Relaxed structures from a DFT study of a free-standing (001) film of 8 cation layers cut from polar orthorhombic (Pca21) ZrO2; polar axis c, with 2 × (O replaced by 2 F) on each face per 27 Å² cell, faces named by its polarization as cut

They can include metastable forms, forms that only their symmetry keeps from distorting, and reference structures, such as a clean host or a free molecule. Many lattices were held, and may come from another functional. Learned potentials proposed many of the starting structures, and made any amorphous part.

A film (8 F, 28 O and 16 Zr atoms), relaxed in r2SCAN+rVV10:
52
Lattice="5.0622 0 0 0 5.2732 0 0 0 34.8" pbc="T T F"
F 2.777 2.489 7.005
F 2.283 5.126 7.005
F 0.187 2.004 7.546
F 4.872 4.641 7.546
Zr 3.589 0.935 8.241
Zr 1.47 3.571 8.241
O 2.297 1.986 9.388
O 2.762 4.623 9.389
O 4.763 0.815 9.944
O 0.298 3.452 9.945
Zr 1.069 1.813 11.065
Zr 3.99 4.45 11.065
O 2.512 0.562 12.011
O 2.547 3.199 12.011
O 0.012 0.391 12.464
O 5.048 3.027 12.464
Zr 3.597 1.782 13.408
Zr 1.462 4.418 13.408
O 2.802 0.161 14.54
O 2.257 2.797 14.539
O 4.79 1.656 15.1
O 0.269 4.293 15.1
Zr 3.994 0.039 16.233
Zr 1.065 2.675 16.233
O 2.515 1.423 17.172
O 2.544 4.059 17.172
O 0.013 1.265 17.632
O 5.045 3.901 17.632
Zr 1.463 0.012 18.571
Zr 3.596 2.649 18.572
O 2.798 1.033 19.705
O 2.26 3.67 19.705
O 4.789 2.526 20.263
O 0.27 5.162 20.264
Zr 3.993 0.905 21.396
Zr 1.066 3.542 21.396
O 2.516 2.296 22.339
O 2.543 4.932 22.339
O 0.016 2.124 22.792
O 5.043 4.761 22.792
Zr 1.459 0.874 23.738
Zr 3.6 3.511 23.738
O 2.827 1.873 24.859
O 2.231 4.51 24.858
O 0.232 0.703 25.414
O 4.828 3.339 25.413
Zr 4.001 1.753 26.561
Zr 1.059 4.39 26.561
F 2.34 0.685 27.258
F 2.72 3.322 27.258
F 4.812 0.199 27.795
F 0.247 2.835 27.795
